Relaxed structures from a DFT study of the gas-phase protolysis Mo(CH2CHCH2)Cp(CO)2 + HI → MoCpI(CO)2 + CH3CHCH2

They can include metastable forms and fragments. Learned potentials proposed many of the starting structures.

A free molecule (7 C, 5 H, 1 I, 1 Mo and 2 O atoms, singlet), relaxed in ωB97X-D3(BJ):
16
pbc="F F F"
Mo -0.563 -0.233 -0.6
C 0.317 1.396 0.741
H 0.378 2.438 0.428
C -0.728 0.819 1.533
H -1.638 1.325 1.857
C -0.411 -0.533 1.761
H -1.032 -1.254 2.294
C 0.836 -0.814 1.114
H 1.365 -1.767 1.139
C 1.312 0.395 0.523
H 2.264 0.532 0.013
C -0.224 0.82 -2.222
O 0.012 1.432 -3.164
C 0.314 -1.487 -1.831
O 0.859 -2.198 -2.55
I -3.06 -0.869 -1.037

A free molecule (7 C, 5 H, 1 I, 1 Mo and 2 O atoms, triplet), relaxed in ωB97X-D3(BJ):
16
pbc="F F F"
Mo -0.057 -0.547 0.645
C -1.156 1.379 -0.148
H -2.104 1.703 0.279
C -0.992 0.469 -1.224
H -1.795 -0.002 -1.792
C 0.41 0.288 -1.443
H 0.865 -0.324 -2.221
C 1.106 1.108 -0.5
H 2.188 1.211 -0.417
C 0.143 1.774 0.3
H 0.353 2.452 1.126
C 1.661 -1.496 1.063
O 2.68 -1.982 1.246
C -0.924 -2.289 0.16
O -1.44 -3.248 -0.192
I -0.938 -0.497 3.118

The products' complex (10 C, 11 H, 1 I, 1 Mo and 2 O atoms, singlet), relaxed in ωB97X-D3(BJ):
25
pbc="F F F"
Mo 0.38 -0.326 0.176
C -0.457 1.783 0.354
H -1.548 1.78 0.252
H -0.058 2.149 1.303
C 0.318 1.877 -0.807
H 1.359 2.188 -0.686
C -0.263 2.179 -2.168
H -0.196 3.268 -2.331
H -1.323 1.898 -2.247
C -1.027 -0.742 2.026
H -1.581 0.031 2.555
C 0.257 -1.224 2.366
H 0.872 -0.859 3.186
C 0.644 -2.224 1.425
H 1.576 -2.785 1.441
C -0.435 -2.39 0.506
H -0.49 -3.13 -0.291
C -1.465 -1.453 0.869
H -2.439 -1.352 0.393
C -0.587 -0.538 -1.545
O -1.115 -0.757 -2.54
C 1.922 -0.802 -1.007
O 2.777 -1.152 -1.68
I 2.584 0.888 1.435
H 0.294 1.694 -2.984
